Relaxed structures from a DFT study of these cases:
- a Ga vacancy with added H near the interface of amorphous HfO2 on amorphous InGa3Zn2O8
- a Ga vacancy near the interface of amorphous HfO2 on amorphous InGa3Zn2O8

They can include metastable forms and reference structures, such as a clean host or a free molecule. Learned potentials proposed many of the starting structures, and made any amorphous part.

A periodic cell (Ga29Hf40In10O160Zn20, charge -1), relaxed in HSE06:
259
Lattice="11 0 0 0 11 0 0 0 25.96" pbc="T T T"
O 6.321 8.401 0.01
Ga 0.868 4.841 0.227
O 0.662 1.364 0.379
Ga 1.845 9.364 0.596
O 4.372 0.017 0.68
O 4.55 5.77 0.744
O 0.496 8.132 0.862
O 3.494 8.488 0.921
Zn 4.838 1.926 0.997
O 10.318 5.87 0.965
In 9.749 2.478 1.104
O 7.764 9.984 1.292
Zn 7.351 0.87 1.725
O 1.88 5.569 1.662
O 7.236 5.893 1.708
Zn 7.138 8.012 1.79
In 9.824 9.818 1.856
O 1.095 10.416 1.954
Ga 1.452 1.354 2.104
O 3.205 2.08 2.146
Zn 5.782 4.605 2.091
Ga 4.568 9.833 2.121
O 6.286 2.662 2.184
O 0.646 3.118 2.336
Ga 0.574 6.827 2.278
O 9.056 7.818 2.405
O 9.407 0.888 2.462
In 3.542 6.806 2.473
O 8.967 3.788 2.58
Ga 8.942 5.688 2.569
Zn 2.689 3.894 2.677
O 5.309 8.159 2.845
O 5.859 0.109 3.015
O 1.798 7.924 3.119
O 4.304 4.923 3.352
O 3.408 10.269 3.486
O 10.661 5.863 3.567
Zn 4.171 1.119 3.682
Zn 7.625 2.942 3.681
Ga 1.572 9.735 3.722
Ga 0.21 4.128 3.854
O 1.224 0.876 4.016
O 10.331 9.696 3.984
O 8.234 6.115 4.314
In 10.151 0.836 4.51
Ga 6.832 10.811 4.543
O 1.956 4.31 4.552
In 9.103 8.011 4.595
Ga 5.558 8.004 4.689
O 7.182 9.043 4.716
O 3.606 6.927 4.785
O 8.101 1.161 4.9
O 10.36 3.053 5.063
Ga 3.552 5.069 5.134
O 3.829 2.241 5.151
O 6.797 3.633 5.248
O 1.623 9.317 5.537
Ga 7.316 5.321 5.657
In 1.983 1.621 5.828
O 6.024 6.622 5.752
O 5.928 0.551 5.968
Ga 2.866 8.102 5.962
O 4.639 8.886 6.196
Zn 5.223 2.972 6.264
O 10.914 0.405 6.493
O 9.754 7.931 6.556
Zn 0.057 9.344 6.713
Ga 7.596 1.463 6.758
Ga 10.496 3.576 6.833
O 4.207 4.603 6.795
Ga 4.729 10.583 6.963
O 3.036 0.277 7.114
O 1.143 2.83 7.252
O 7.913 5.462 7.38
Zn 5.96 7.526 7.404
O 10.5 5.234 7.528
O 2.228 7.374 7.489
O 9.129 2.518 7.553
O 8.372 10.933 7.572
O 6.511 2.525 7.823
Ga 9.972 0.814 8.041
Ga 9.157 6.792 7.987
Zn 1 6.053 8.256
O 7.523 8.117 8.404
O 5.685 10.668 8.521
O 0.581 9.807 8.611
Ga 2.228 10.592 8.629
Ga 4.354 4.758 8.711
Zn 2.091 2.727 8.841
O 4.818 6.916 8.837
Ga 7.404 9.929 8.893
In 7.775 4.004 8.976
O 4.02 2.923 9.112
Ga 3.119 7.524 9.113
O 3.54 9.384 9.095
Zn 5.545 1.593 9.207
O 2.611 5.433 9.325
O 10.586 7.244 9.263
O 5.955 4.8 9.629
O 2.316 0.897 9.839
O 10.338 1.077 9.763
O 8.385 5.94 9.893
Ga 0.329 8.777 10.138
O 7.824 0.194 10.205
In 6.499 6.852 10.193
Ga 4.666 10.033 10.427
O 1.932 7.716 10.47
O 1.522 3.199 10.634
O 6.296 9.095 10.608
O 8.466 3.105 10.737
O 4.992 0.814 10.909
O 9.311 8.766 10.894
Zn 0.836 1.325 10.981
Ga 9.047 1.387 11.107
Ga 2.031 4.909 11.098
In 3.537 2.297 11.229
In 9.741 6.634 11.219
O 3.681 4.314 11.728
O 0.79 9.387 11.847
Ga 7.245 10.404 11.769
O 0.592 5.765 11.854
O 3.807 9.337 12
O 8.914 9.446 12.109
O 6.002 6.686 12.19
Ga 2.265 8.255 12.282
O 10.6 1.117 12.443
O 7.793 1.125 12.645
Zn 7.912 3.461 12.56
Ga 4.893 5.28 12.704
O 2.569 1.238 12.758
O 3.313 6.732 12.812
Zn 5.359 8.332 13.03
Zn 10.525 10.183 13.035
O 6.165 3.916 13.116
O 6.024 10.226 13.14
O 9.595 6.754 13.241
Zn 3.731 10.778 13.286
O 1.038 3.599 13.459
O 9.296 4.126 13.755
Hf 0.014 5.267 13.786
Hf 1.024 1.792 14
O 1.907 8.29 14.223
Hf 6.768 0.678 14.449
O 4.407 5.095 14.59
Zn 8.404 6.557 14.73
Hf 3.324 6.802 14.844
O 5.001 1.824 14.924
O 5.072 7.894 14.919
O 0.242 10.635 14.892
Hf 5.817 3.732 15.15
O 3.086 10.467 15.051
O 8.292 10.636 15.123
O 10.346 2.119 15.21
O 1.553 5.689 15.173
O 7.538 2.439 15.27
O 2.234 1.988 15.689
O 7.303 5.106 15.664
O 10.023 5.609 15.683
O 5.655 10.476 15.725
Hf 9.088 3.707 15.795
Hf 1.591 9.369 15.929
Hf 9.715 0.462 16.079
O 7.968 7.831 16.084
Hf 4.085 0.655 16.372
Hf 6.181 8.699 16.524
O 2.786 7.734 16.674
O 0.011 7.917 16.664
Hf 0.605 6.007 16.942
O 10.976 3.801 17.043
O 5.465 3.899 17.168
Hf 1.798 2.935 17.355
O 5.474 6.997 17.539
O 10.335 10.181 17.507
O 2.538 10.465 17.516
O 5.737 1.044 17.712
O 8.438 4.09 17.717
Hf 9.196 8.34 17.698
O 9.386 1.61 17.79
Hf 6.846 5.445 17.823
O 2.173 4.871 17.928
O 7.606 9.624 17.893
O 3.446 1.966 18.055
O 5.077 9.434 18.201
Hf 3.734 7.904 18.489
O 0.907 1.652 18.588
O 8.261 6.729 18.636
Hf 5.29 2.725 18.859
Hf 10.017 3.493 18.883
O 10.75 5.642 18.851
O 1.701 7.496 19.062
Hf 10.088 0.304 19.199
Hf 6.416 10.817 19.22
Hf 2.666 0.405 19.379
O 10.136 8.314 19.544
O 6.21 4.588 19.564
O 3.847 6.265 19.66
O 6.926 1.966 19.829
Hf 1.756 5.577 19.891
O 4.583 0.856 20.078
O 3.204 9.379 20.075
O 0.813 10.625 20.069
O 8.391 10.707 20.113
O 0.772 3.804 20.235
O 8.909 4.422 20.289
O 9.892 1.965 20.418
Hf 9.456 6.431 20.408
O 4.197 3.383 20.484
Hf 0.959 8.672 20.559
O 6.152 9.734 21.008
O 2.308 1.557 21.157
Hf 7.512 3.276 21.243
Hf 4.714 5.254 21.248
O 0.396 6.692 21.27
O 8.058 7.649 21.293
Hf 0.525 2.281 21.534
O 2.63 5.537 21.737
Hf 8.123 9.591 21.806
Hf 4.364 9.03 21.879
O 10.299 9.439 21.936
Hf 4.182 1.958 22.02
O 5.271 7.165 21.994
O 6.605 4.895 22.066
O 2.302 8.365 22.16
O 6.185 2.142 22.516
O 9.12 5.707 22.455
O 4.181 10.934 22.554
O 8.659 2.84 22.897
O 4.207 3.956 22.942
Hf 7.248 6.67 22.938
O 0.455 3.48 23.114
Hf 1.641 6.701 23.089
O 0.431 0.928 23.252
O 7.229 8.684 23.496
O 8.697 10.74 23.479
Hf 10.679 10.131 23.741
Hf 9.641 4.379 23.851
O 0.366 8.186 23.972
O 4.311 8.92 24.019
O 3.17 1.697 24.052
Hf 7.113 2.216 24.388
O 3.131 6.361 24.411
O 0.323 5.777 24.523
O 5.811 5.978 24.481
Hf 3.945 10.853 24.589
O 6.108 0.314 24.673
Hf 1.275 2.199 24.663
O 8.517 6.575 24.719
Hf 4.153 4.497 24.812
O 8.032 3.945 25.043
O 1.968 10.28 24.992
Hf 7.527 9.954 25.135
O 5.445 3.023 25.412
Hf 10.222 7.353 25.397
Hf 4.668 7.469 25.373
O 10.669 3.509 25.523
O 2.333 3.837 25.481
O 9.622 9.402 25.48
Zn 7.243 5.512 25.81
O 8.226 1.336 25.891

A periodic cell (Ga29Hf40In10O160Zn20, charge -3), relaxed in HSE06:
259
Lattice="11 0 0 0 11 0 0 0 25.96" pbc="T T T"
O 6.338 8.447 0.081
O 1.224 1.309 0.255
Ga 1.86 9.272 0.475
O 4.485 5.835 0.575
O 4.313 10.988 0.636
Ga 0.83 4.395 0.651
O 0.626 7.919 0.753
O 3.524 8.46 0.845
In 9.289 2.508 0.935
Zn 4.673 1.93 0.999
O 10.378 5.677 0.958
O 7.793 10.061 1.423
In 9.874 9.844 1.726
O 1.973 5.437 1.754
O 7.151 5.758 1.798
Zn 7.1 7.937 1.841
Zn 7.083 0.797 1.911
O 1.117 10.241 1.873
Ga 1.183 1.285 2.081
O 6.21 2.488 2.06
Ga 4.485 9.733 2.068
O 10.166 0.97 2.151
Ga 0.636 6.694 2.221
O 9.065 7.687 2.213
O 3.136 1.968 2.306
O 0.703 3.236 2.261
In 3.617 6.695 2.333
O 8.891 3.726 2.548
Ga 8.939 5.621 2.506
Zn 6.116 4.297 2.747
Zn 2.776 3.789 2.771
O 5.248 8.031 2.843
O 1.854 7.731 3.095
O 5.67 10.919 3.091
O 4.328 4.916 3.41
O 10.664 5.803 3.537
O 3.317 10.049 3.467
Ga 1.535 9.494 3.62
Zn 3.968 0.892 3.698
O 10.354 9.573 3.823
Ga 0.26 4.098 3.906
O 1.211 0.812 4.046
O 8.155 0.898 4.036
Zn 8.179 2.852 4.117
O 8.255 6.01 4.284
In 10.161 0.647 4.426
In 9.126 7.902 4.406
Ga 6.896 10.623 4.447
O 7.203 8.832 4.479
O 1.993 4.192 4.603
Ga 5.491 7.915 4.707
O 6.607 3.755 4.779
O 10.19 2.944 4.945
O 3.591 6.965 4.96
Ga 3.505 5.141 5.147
O 1.552 9.238 5.479
O 3.985 1.327 5.597
Ga 7.272 5.264 5.618
O 6.075 6.61 5.847
In 1.84 0.979 6.009
O 6.373 0.09 6.084
Zn 5.262 2.833 6.065
Ga 2.903 8.212 6.133
O 4.686 8.927 6.21
O 9.759 7.855 6.346
O 10.694 0.216 6.524
O 4.223 4.438 6.675
Zn 0.046 9.223 6.743
Ga 4.616 10.792 6.737
Ga 10.582 3.343 6.773
O 10.837 5.117 6.917
O 1.215 2.544 7.161
O 8.181 5.047 7.208
O 2.813 10.705 7.301
O 6.534 2.438 7.395
Ga 9.324 6.493 7.54
Zn 5.908 7.607 7.476
O 2.25 7.56 7.708
Ga 7.002 0.663 7.805
O 9.388 2.365 7.752
Zn 1.118 5.936 8.034
O 8.405 10.436 8.123
Ga 9.903 0.618 8.261
O 7.67 7.509 8.369
O 5.353 10.995 8.412
Ga 4.387 4.707 8.579
O 0.466 9.673 8.676
In 7.814 3.508 8.755
O 4.736 6.719 8.756
Zn 1.965 2.428 8.866
O 10.55 6.792 8.869
Ga 2.26 10.206 8.967
O 3.823 2.977 9.074
Ga 7.984 9.089 9.347
Zn 5.301 1.81 9.374
O 6.097 4.6 9.393
O 2.586 5.502 9.381
Ga 3.092 7.421 9.434
O 7.247 1.514 9.573
O 3.606 9.206 9.7
Ga 10.978 8.275 9.827
O 2.027 0.694 9.968
O 9.923 0.757 10.086
In 6.414 6.58 10.172
O 6.417 8.907 10.253
O 1.397 3.058 10.603
O 8.878 3.3 10.62
O 1.567 7.825 10.647
O 9.309 8.611 10.569
Ga 5 10.03 10.725
O 4.849 0.856 11.004
Ga 1.981 4.813 11.026
Zn 0.504 0.324 11.141
Ga 8.283 1.354 11.089
O 8.124 5.993 11.152
In 3.213 2.011 11.392
O 0.319 5.245 11.591
O 3.538 4.093 11.736
O 5.019 6.784 11.746
In 10.592 3.258 11.768
Ga 8.951 7.379 11.981
O 0.289 9.703 12.146
Zn 7.928 4.237 12.194
O 7.98 10.867 12.237
Ga 1.178 8.126 12.539
O 4.764 9.563 12.487
O 7.572 2.265 12.604
Ga 4.671 5.22 12.562
O 10.754 1.372 12.687
O 2.604 0.876 12.993
O 2.194 6.515 12.991
O 10.508 7.27 13.01
Zn 9.7 10.382 12.989
O 6.242 4.477 13.065
Zn 5.878 8.123 13.075
O 7.769 7.806 13.312
O 1.179 3.598 13.442
O 9.534 4.355 13.568
Hf 0.374 5.46 13.707
Zn 3.468 10.216 13.66
Hf 7.215 0.897 14.001
Hf 1.227 1.744 14.166
O 2.041 8.707 14.21
O 4.253 5.263 14.449
O 5.432 2.099 14.686
O 8.753 10.73 14.721
Zn 8.422 6.799 14.799
Hf 3.184 6.984 14.782
O 4.976 7.981 14.898
Hf 5.778 4.069 14.99
O 0.474 0.048 15.278
O 5.957 10.677 15.335
O 8.152 2.198 15.35
O 1.648 5.686 15.36
O 10.748 2.438 15.477
O 7.381 5.169 15.524
O 10.116 5.888 15.501
O 2.661 2.299 15.594
O 3.25 10.567 15.581
Hf 9.253 3.962 15.713
Hf 9.689 0.839 16.075
Hf 4.495 1.022 16.133
Hf 1.477 9.544 16.16
O 7.8 7.855 16.282
Hf 6.063 8.921 16.463
O 2.618 7.708 16.653
O 10.907 8.124 16.702
O 5.466 4.02 17.013
Hf 0.654 6.242 17.023
O 10.99 4.13 17.088
Hf 1.794 3.06 17.229
O 5.377 7.213 17.547
O 10.036 10.403 17.52
O 5.865 1.235 17.638
O 8.469 4.344 17.587
Hf 6.828 5.687 17.752
Hf 9.079 8.53 17.762
O 9.394 1.857 17.9
O 7.438 9.767 17.903
O 2.135 10.105 17.92
O 3.464 1.998 17.964
O 2.198 4.904 18.019
O 4.896 9.729 18.012
O 0.956 1.742 18.483
Hf 3.604 8.125 18.457
O 8.194 6.879 18.713
Hf 5.278 2.913 18.783
Hf 9.969 3.672 18.86
O 10.709 5.804 18.877
O 1.598 7.564 19.021
Hf 10.023 0.452 19.239
Hf 6.36 10.977 19.25
Hf 2.632 0.518 19.33
O 6.041 4.845 19.381
O 10.079 8.469 19.556
O 3.778 6.533 19.732
O 6.88 2.136 19.81
Hf 1.716 5.666 19.908
O 4.587 0.943 20.011
O 3.186 9.472 20.123
O 0.681 3.899 20.231
O 8.774 4.547 20.203
O 0.728 10.832 20.186
O 8.333 10.823 20.155
O 4.204 3.477 20.431
Hf 9.421 6.509 20.422
O 9.785 2.12 20.472
Hf 0.917 8.803 20.544
O 6.127 9.77 20.989
O 2.317 1.681 21.091
Hf 4.692 5.356 21.191
Hf 7.589 3.289 21.308
O 0.354 6.801 21.258
O 8.05 7.699 21.338
Hf 0.496 2.327 21.5
O 2.581 5.552 21.726
Hf 8.099 9.628 21.842
Hf 4.325 9.053 21.861
O 10.276 9.476 21.939
Hf 4.175 2.032 21.974
O 6.589 4.91 21.966
O 5.293 7.197 22.046
O 2.239 8.414 22.148
O 9.068 5.649 22.437
O 6.176 2.145 22.488
O 4.137 10.97 22.49
O 4.206 4.021 22.901
O 8.563 2.877 23.028
Hf 7.259 6.65 22.956
O 0.356 3.508 23.064
Hf 1.571 6.717 23.079
O 0.43 0.929 23.203
O 8.707 10.732 23.518
O 7.31 8.653 23.576
Hf 10.703 10.122 23.749
O 3.191 1.742 23.943
Hf 9.623 4.418 23.963
O 0.269 8.157 23.954
O 4.337 8.974 23.977
O 3.143 6.434 24.309
Hf 6.983 2.178 24.401
O 0.212 5.752 24.398
O 5.865 5.956 24.456
Hf 3.889 10.876 24.536
O 6.05 0.28 24.595
Hf 1.314 2.228 24.575
Hf 4.076 4.552 24.8
O 8.52 6.324 24.776
O 1.928 10.131 24.835
Hf 7.535 10.012 25.206
O 8.085 3.753 25.335
Hf 4.724 7.489 25.283
O 5.353 3.021 25.353
Hf 10.224 7.239 25.404
O 10.662 3.309 25.546
O 2.287 3.88 25.469
O 9.636 9.369 25.537
O 8.095 1.132 25.828
Zn 7.094 5.338 25.905

A periodic cell (Ga29Hf40In10O160Zn20, charge +3), relaxed in HSE06:
259
Lattice="11 0 0 0 11 0 0 0 25.96" pbc="T T T"
O 6.313 8.408 0.001
Ga 0.868 4.867 0.227
O 0.598 1.327 0.372
Ga 1.812 9.35 0.558
O 4.265 0.01 0.658
O 4.499 5.759 0.728
O 0.626 7.976 0.766
O 3.456 8.48 0.905
Zn 4.745 1.908 1.011
O 10.262 5.836 0.951
In 9.706 2.473 1.091
O 7.689 9.981 1.334
Zn 7.263 0.875 1.717
O 1.819 5.524 1.71
O 7.176 5.889 1.71
Zn 7.096 7.983 1.775
In 9.767 9.875 1.825
O 0.996 10.366 1.909
Ga 1.367 1.315 2.114
O 6.213 2.642 2.139
Zn 5.704 4.602 2.096
Ga 4.489 9.794 2.08
O 3.121 2.038 2.167
Ga 0.484 6.795 2.279
O 9.083 7.821 2.285
O 0.561 3.054 2.358
In 3.432 6.8 2.447
O 9.316 0.902 2.457
Ga 8.892 5.616 2.515
O 8.88 3.742 2.554
Zn 2.606 3.851 2.684
O 5.211 8.1 2.814
O 5.734 0.083 2.969
O 1.669 7.891 3.159
O 4.207 4.931 3.351
O 3.308 10.167 3.443
Zn 7.542 2.874 3.623
O 10.569 5.807 3.555
Zn 3.979 1.005 3.685
Ga 1.463 9.706 3.695
Ga 0.139 4.081 3.863
O 1.149 0.796 4.037
O 10.274 9.698 3.961
O 8.151 6.114 4.242
In 9.037 8.005 4.42
Ga 6.728 10.689 4.434
In 10.07 0.835 4.469
O 1.868 4.249 4.558
Ga 5.443 7.937 4.642
O 7.088 8.928 4.629
O 3.429 6.934 4.823
O 8.007 1.014 4.889
O 10.221 2.975 5.01
O 6.587 3.593 5.091
Ga 3.406 5.099 5.098
O 3.646 1.92 5.28
Ga 7.165 5.25 5.468
O 1.584 9.43 5.557
O 5.856 6.495 5.657
O 5.902 0.26 5.967
In 1.838 1.301 6.008
Ga 2.719 8.115 6
Zn 5.021 2.913 6.09
O 4.53 8.774 6.228
O 9.656 7.996 6.382
O 10.74 0.378 6.532
Zn 10.965 9.392 6.624
Ga 7.498 1.161 6.705
O 4.046 4.56 6.741
Ga 10.379 3.427 6.771
Ga 4.697 10.441 7.033
O 7.924 5.234 7.175
O 10.514 5.19 7.168
Zn 5.6 7.348 7.308
O 3.015 0.097 7.394
O 0.928 2.616 7.367
O 6.25 2.296 7.515
Ga 9.139 6.623 7.487
O 9.016 2.372 7.566
O 1.983 7.565 7.59
O 8.295 10.837 7.827
Zn 0.845 6.048 8.148
Ga 9.93 0.702 8.233
O 7.348 7.625 8.227
In 7.476 3.702 8.515
O 5.756 10.288 8.542
Ga 4.096 4.737 8.607
O 0.356 9.994 8.677
O 4.466 6.854 8.788
Ga 7.466 9.409 8.761
O 10.236 7.092 8.947
Ga 2.164 10.517 8.902
Zn 5.799 1.333 9.108
Zn 1.606 2.736 9.089
O 3.568 3.02 9.134
O 5.876 4.775 9.324
Ga 2.79 7.551 9.282
O 2.379 5.55 9.39
O 3.367 9.319 9.631
O 9.223 4.665 9.918
Ga 10.681 8.687 9.873
O 1.917 0.932 10.036
O 7.275 2.295 10.021
In 6.204 6.712 9.996
O 9.938 1.075 10.117
O 8.905 9.303 10.085
O 1.306 7.853 10.448
O 9.417 5.763 10.496
O 6.46 8.805 10.459
Ga 4.884 9.888 10.601
O 5.004 0.704 10.658
O 0.812 3.534 10.716
O 8.397 6.374 10.914
Ga 8.303 1.247 11.02
In 3.569 2.067 11.021
Ga 1.99 4.882 11.097
Zn 0.509 0.321 11.175
Ga 7.91 9.186 11.639
O 3.517 4.058 11.723
O 0.005 9.517 11.794
O 5.354 6.553 11.861
O 7.627 10.931 12.175
In 10.58 2.861 12.271
Ga 1.089 7.979 12.326
O 1.575 6.076 12.404
O 4.736 9.48 12.368
O 8.558 2.19 12.61
Ga 4.785 5.021 12.573
O 3.043 1.12 12.726
Zn 7.809 4.018 12.823
O 9.561 4.639 12.902
O 0.306 1.049 13.014
Zn 5.758 8.04 13.11
O 7.714 8.119 13.055
O 6.045 3.881 13.226
O 10.649 7.441 13.504
Zn 10.536 10.23 13.538
Zn 3.487 10.267 13.489
O 2.389 8.442 13.584
O 1.019 3.577 13.669
Hf 0.202 5.475 13.825
Hf 7.469 0.808 14.147
Hf 2.02 1.832 14.242
O 4.186 5.377 14.322
Zn 8.977 7.665 14.446
O 8.98 10.651 14.701
Hf 3.205 7.101 14.802
O 5.034 7.945 14.916
O 5.848 1.918 15.013
O 3.184 0.21 15.155
O 0.471 10.264 15.224
O 6.28 10.482 15.244
O 8.717 2.09 15.288
Hf 5.203 3.817 15.261
O 1.57 5.902 15.282
O 3.223 2.963 15.505
O 9.947 5.565 15.492
O 7.057 4.816 15.712
O 0.817 1.736 15.91
Hf 8.833 3.965 16.028
Hf 10.11 0.71 16.112
O 8.062 7.886 16.101
Hf 4.801 0.558 16.315
Hf 6.23 8.734 16.39
O 2.7 7.873 16.592
Hf 1.109 9.217 16.721
O 10.756 7.721 16.899
O 10.868 3.82 17.03
Hf 0.459 5.813 16.995
Hf 1.929 2.866 17.252
O 5.235 4.01 17.261
O 4.785 9.786 17.41
O 5.488 7.198 17.609
O 10.312 10.193 17.561
O 6.097 1.194 17.759
O 9.586 1.647 17.883
O 3.558 1.746 17.886
O 8.357 4.153 17.866
O 2.067 4.799 17.932
Hf 6.689 5.523 17.896
Hf 9.008 8.361 17.916
O 7.401 9.599 18.022
O 2.239 10.127 17.986
Hf 3.671 8.127 18.473
O 1.099 1.73 18.7
O 8.167 6.724 18.724
Hf 5.303 2.77 18.93
O 10.73 5.663 18.916
Hf 10.12 3.516 19.001
O 1.687 7.647 19.084
Hf 10.236 0.36 19.312
Hf 6.611 0.043 19.408
Hf 2.775 0.464 19.435
O 6.12 4.685 19.572
O 3.801 6.37 19.599
O 10.078 8.348 19.639
O 7.013 2.081 19.921
Hf 1.775 5.667 19.9
O 4.73 0.948 20.045
O 3.649 9.447 20.032
O 0.909 10.668 20.221
O 8.517 10.774 20.167
O 0.787 3.885 20.314
O 8.917 4.41 20.315
O 9.996 1.994 20.497
O 4.173 3.417 20.49
Hf 9.441 6.396 20.511
Hf 0.845 8.709 20.686
O 6.276 9.829 21.052
O 2.408 1.575 21.194
Hf 4.695 5.322 21.234
O 0.382 6.707 21.306
Hf 7.576 3.324 21.404
O 8.098 7.663 21.363
Hf 0.633 2.323 21.603
O 2.642 5.598 21.726
Hf 4.469 9.068 21.904
Hf 8.195 9.604 21.898
O 5.312 7.191 21.99
O 10.335 9.482 22
Hf 4.215 2.037 22.113
O 6.583 4.925 22.069
O 2.341 8.405 22.085
O 9.088 5.647 22.463
O 6.216 2.171 22.57
O 4.244 10.982 22.554
O 4.209 4.007 22.942
O 8.683 2.839 23.006
Hf 7.242 6.678 22.984
Hf 1.665 6.748 23.118
O 0.481 3.512 23.168
O 0.461 0.962 23.262
O 7.253 8.702 23.53
O 8.743 10.742 23.549
Hf 10.747 10.174 23.841
Hf 9.643 4.405 23.95
O 0.353 8.198 23.959
O 4.286 8.929 24.031
O 3.173 1.727 24.059
O 3.135 6.375 24.406
Hf 7.093 2.211 24.469
O 0.331 5.796 24.528
O 5.812 5.986 24.491
Hf 3.918 10.859 24.58
O 6.075 0.311 24.703
Hf 1.27 2.22 24.708
O 8.534 6.498 24.715
Hf 4.144 4.509 24.846
O 1.893 10.281 24.947
O 8.059 3.897 25.167
Hf 7.522 9.993 25.182
O 5.417 3.022 25.427
Hf 10.215 7.364 25.416
Hf 4.66 7.478 25.388
O 2.337 3.845 25.516
O 10.69 3.509 25.556
O 9.657 9.416 25.56
Zn 7.217 5.486 25.824
O 8.208 1.252 25.893
